Relaxed structures: SrGeNb2O8

In SrGeNb2O8, every Ge atom was replaced by Si, Ti, Sn or Pb. Each began in the structure of SrGeNb2O8, and the atoms and the lattice relaxed within its symmetry.

SrGeNb2O8 (C2/m), relaxed in HSE12s (our DFT code):
{"group": "C2/m", "cell": {"a": 8.85, "b": 5.745, "c": 7.119, "beta": 90.03}, "sites": [["Ge", "2c", 0, 0, 0.5], ["Nb", "4i", 0.1415, 0.5, 0.2933], ["O", "4i", 0.2051, 0, 0.5377], ["O", "4i", 0.2155, 0.5, 0.0649], ["O", "8j", 0.0226, 0.2295, 0.3115], ["Sr", "2a", 0, 0, 0]]}

SrSiNb2O8 (C2/m), relaxed in PBEsol (our DFT code):
{"group": "C2/m", "cell": {"a": 8.654, "b": 5.656, "c": 7.013, "beta": 91.02}, "sites": [["Nb", "4i", 0.1371, 0.5, 0.297], ["O", "4i", 0.2014, 0, 0.5316], ["O", "4i", 0.2064, 0.5, 0.0596], ["O", "8j", 0.0159, 0.2227, 0.3173], ["Si", "2c", 0, 0, 0.5], ["Sr", "2a", 0, 0, 0]]}

SrSiNb2O8 (C2/m), relaxed in r2SCAN (our DFT code):
{"group": "C2/m", "cell": {"a": 8.618, "b": 5.658, "c": 7.059, "beta": 91.68}, "sites": [["Nb", "4i", 0.1352, 0.5, 0.2972], ["O", "4i", 0.2017, 0.5, 0.0607], ["O", "4i", 0.2018, 0, 0.5307], ["O", "8j", 0.0139, 0.2225, 0.3188], ["Si", "2c", 0, 0, 0.5], ["Sr", "2a", 0, 0, 0]]}

SrSiNb2O8 (C2/m), relaxed in mBEEF (VASP):
{"group": "C2/m", "cell": {"a": 8.781, "b": 5.633, "c": 7.105, "beta": 90.89}, "sites": [["Nb", "4i", 0.1407, 0.5, 0.2975], ["O", "4i", 0.1963, 0, 0.5422], ["O", "4i", 0.204, 0.5, 0.0625], ["O", "8j", 0.0222, 0.2233, 0.3213], ["Si", "2c", 0, 0, 0.5], ["Sr", "2a", 0, 0, 0]]}

SrSiNb2O8 (C2/m), relaxed in HSE12s (our DFT code):
{"group": "C2/m", "cell": {"a": 8.754, "b": 5.606, "c": 7.029, "beta": 90.51}, "sites": [["Nb", "4i", 0.1418, 0.5, 0.2979], ["O", "4i", 0.1959, 0, 0.5403], ["O", "4i", 0.2073, 0.5, 0.0626], ["O", "8j", 0.0222, 0.2236, 0.3204], ["Si", "2c", 0, 0, 0.5], ["Sr", "2a", 0, 0, 0]]}

SrTiNb2O8 (C2/m), relaxed in PBEsol (our DFT code):
{"group": "C2/m", "cell": {"a": 8.948, "b": 5.875, "c": 7.105, "beta": 90.24}, "sites": [["Nb", "4i", 0.139, 0.5, 0.7144], ["O", "4i", 0.2115, 0, 0.4623], ["O", "4i", 0.2215, 0.5, 0.9422], ["O", "8j", 0.0219, 0.2328, 0.6982], ["Sr", "2a", 0, 0, 0], ["Ti", "2c", 0, 0, 0.5]]}

SrTiNb2O8 (C2/m), relaxed in r2SCAN (our DFT code):
{"group": "C2/m", "cell": {"a": 8.877, "b": 5.899, "c": 7.161, "beta": 90.57}, "sites": [["Nb", "4i", 0.1356, 0.5, 0.2854], ["O", "4i", 0.2141, 0, 0.5359], ["O", "4i", 0.2159, 0.5, 0.0591], ["O", "8j", 0.0187, 0.2326, 0.3028], ["Sr", "2a", 0, 0, 0], ["Ti", "2c", 0, 0, 0.5]]}

SrTiNb2O8 (C2/m), relaxed in mBEEF (VASP):
{"group": "C2/m", "cell": {"a": 9.051, "b": 5.876, "c": 7.203, "beta": 90.2}, "sites": [["Nb", "4i", 0.1413, 0.5, 0.7144], ["O", "4i", 0.208, 0, 0.4541], ["O", "4i", 0.219, 0.5, 0.9394], ["O", "8j", 0.0265, 0.2341, 0.6952], ["Sr", "2a", 0, 0, 0], ["Ti", "2c", 0, 0, 0.5]]}

SrTiNb2O8 (C2/m), relaxed in HSE12s (our DFT code):
{"group": "C2/m", "cell": {"a": 9.028, "b": 5.837, "c": 7.142, "beta": 90.64}, "sites": [["Nb", "4i", 0.1432, 0.5, 0.7138], ["O", "4i", 0.2071, 0, 0.4552], ["O", "4i", 0.2221, 0.5, 0.9391], ["O", "8j", 0.0274, 0.2336, 0.695], ["Sr", "2a", 0, 0, 0], ["Ti", "2c", 0, 0, 0.5]]}

SrSnNb2O8 (C2/m), relaxed in PBEsol (our DFT code):
{"group": "C2/m", "cell": {"a": 8.967, "b": 6.003, "c": 7.276, "beta": 90.18}, "sites": [["Nb", "4i", 0.1372, 0.5, 0.7187], ["O", "4i", 0.2242, 0, 0.4655], ["O", "4i", 0.2258, 0.5, 0.9371], ["O", "8j", 0.0209, 0.2361, 0.7067], ["Sn", "2c", 0, 0, 0.5], ["Sr", "2a", 0, 0, 0]]}

SrSnNb2O8 (C2/m), relaxed in r2SCAN (our DFT code):
{"group": "C2/m", "cell": {"a": 8.896, "b": 6.022, "c": 7.31, "beta": 90.57}, "sites": [["Nb", "4i", 0.1336, 0.5, 0.2803], ["O", "4i", 0.2195, 0.5, 0.062], ["O", "4i", 0.2254, 0, 0.5353], ["O", "8j", 0.0183, 0.2354, 0.2951], ["Sn", "2c", 0, 0, 0.5], ["Sr", "2a", 0, 0, 0]]}

SrSnNb2O8 (C2/m), relaxed in mBEEF (VASP):
{"group": "C2/m", "cell": {"a": 9.091, "b": 5.995, "c": 7.365, "beta": 90.4}, "sites": [["Nb", "4i", 0.1399, 0.5, 0.7185], ["O", "4i", 0.22, 0, 0.4564], ["O", "4i", 0.2242, 0.5, 0.9349], ["O", "8j", 0.0259, 0.237, 0.7029], ["Sn", "2c", 0, 0, 0.5], ["Sr", "2a", 0, 0, 0]]}

SrSnNb2O8 (C2/m), relaxed in HSE12s (our DFT code):
{"group": "C2/m", "cell": {"a": 9.079, "b": 5.958, "c": 7.285, "beta": 90.72}, "sites": [["Nb", "4i", 0.1422, 0.5, 0.7187], ["O", "4i", 0.2174, 0, 0.4561], ["O", "4i", 0.2271, 0.5, 0.936], ["O", "8j", 0.0276, 0.2371, 0.7026], ["Sn", "2c", 0, 0, 0.5], ["Sr", "2a", 0, 0, 0]]}

SrPbNb2O8 (C2/m), relaxed in PBEsol (our DFT code):
{"group": "C2/m", "cell": {"a": 9.021, "b": 6.105, "c": 7.405, "beta": 90.06}, "sites": [["Nb", "4i", 0.136, 0.5, 0.7232], ["O", "4i", 0.2307, 0.5, 0.9332], ["O", "4i", 0.2341, 0, 0.4678], ["O", "8j", 0.0203, 0.2406, 0.7172], ["Pb", "2c", 0, 0, 0.5], ["Sr", "2a", 0, 0, 0]]}

SrPbNb2O8 (C2/m), relaxed in r2SCAN (our DFT code):
{"group": "C2/m", "cell": {"a": 8.926, "b": 6.13, "c": 7.44, "beta": 90.66}, "sites": [["Nb", "4i", 0.1318, 0.5, 0.2755], ["O", "4i", 0.224, 0.5, 0.0654], ["O", "4i", 0.2356, 0, 0.5332], ["O", "8j", 0.0168, 0.2399, 0.2844], ["Pb", "2c", 0, 0, 0.5], ["Sr", "2a", 0, 0, 0]]}

SrPbNb2O8 (C2/m), relaxed in mBEEF (VASP):
{"group": "C2/m", "cell": {"a": 9.124, "b": 6.104, "c": 7.481, "beta": 90.11}, "sites": [["Nb", "4i", 0.1384, 0.5, 0.7233], ["O", "4i", 0.2288, 0.5, 0.9318], ["O", "4i", 0.2297, 0, 0.4601], ["O", "8j", 0.0245, 0.242, 0.714], ["Pb", "2c", 0, 0, 0.5], ["Sr", "2a", 0, 0, 0]]}

SrPbNb2O8 (C2/m), relaxed in HSE12s (our DFT code):
{"group": "C2/m", "cell": {"a": 9.124, "b": 6.055, "c": 7.402, "beta": 90.53}, "sites": [["Nb", "4i", 0.1412, 0.5, 0.7231], ["O", "4i", 0.2256, 0, 0.4584], ["O", "4i", 0.2318, 0.5, 0.9327], ["O", "8j", 0.0272, 0.2412, 0.7119], ["Pb", "2c", 0, 0, 0.5], ["Sr", "2a", 0, 0, 0]]}

SrTiNb2O8 (C2/m), held on the lattice of SrGeNb2O8, relaxed in HSE06 (our DFT code):
{"group": "C2/m", "cell": {"a": 8.884, "b": 5.774, "c": 7.15, "beta": 90.02}, "sites": [["Nb", "4i", 0.1399, 0.5, 0.2863], ["O", "4i", 0.2123, 0, 0.5355], ["O", "4i", 0.2192, 0.5, 0.0604], ["O", "8j", 0.0199, 0.2337, 0.3027], ["Sr", "2a", 0, 0, 0], ["Ti", "2c", 0, 0, 0.5]]}

SrTiNb2O8 (C2/m), held on the lattice of SrGeNb2O8, relaxed in PBEsol (our DFT code):
{"group": "C2/m", "cell": {"a": 8.739, "b": 5.795, "c": 7.108, "beta": 90.6}, "sites": [["Nb", "4i", 0.1349, 0.5, 0.286], ["O", "4i", 0.217, 0.5, 0.0582], ["O", "4i", 0.2172, 0, 0.528], ["O", "8j", 0.0135, 0.2328, 0.3004], ["Sr", "2a", 0, 0, 0], ["Ti", "2c", 0, 0, 0.5]]}

SrTiNb2O8 (C2/m), held on the lattice of SrGeNb2O8, relaxed in r2SCAN (our DFT code):
{"group": "C2/m", "cell": {"a": 8.683, "b": 5.8, "c": 7.148, "beta": 91.39}, "sites": [["Nb", "4i", 0.1321, 0.5, 0.2854], ["O", "4i", 0.2117, 0.5, 0.0583], ["O", "4i", 0.2193, 0, 0.5264], ["O", "8j", 0.0103, 0.2328, 0.301], ["Sr", "2a", 0, 0, 0], ["Ti", "2c", 0, 0, 0.5]]}

SrTiNb2O8 (C2/m), held on the lattice of SrGeNb2O8, relaxed in mBEEF (VASP):
{"group": "C2/m", "cell": {"a": 8.865, "b": 5.781, "c": 7.197, "beta": 90.28}, "sites": [["Nb", "4i", 0.1386, 0.5, 0.2858], ["O", "4i", 0.2129, 0, 0.5369], ["O", "4i", 0.2165, 0.5, 0.0605], ["O", "8j", 0.0193, 0.2342, 0.3031], ["Sr", "2a", 0, 0, 0], ["Ti", "2c", 0, 0, 0.5]]}

SrTiNb2O8 (C2/m), held on the lattice of SrGeNb2O8, relaxed in HSE12s (our DFT code):
{"group": "C2/m", "cell": {"a": 8.848, "b": 5.744, "c": 7.122, "beta": 90.02}, "sites": [["Nb", "4i", 0.1401, 0.5, 0.2862], ["O", "4i", 0.2122, 0, 0.5354], ["O", "4i", 0.2191, 0.5, 0.0604], ["O", "8j", 0.0199, 0.2338, 0.303], ["Sr", "2a", 0, 0, 0], ["Ti", "2c", 0, 0, 0.5]]}
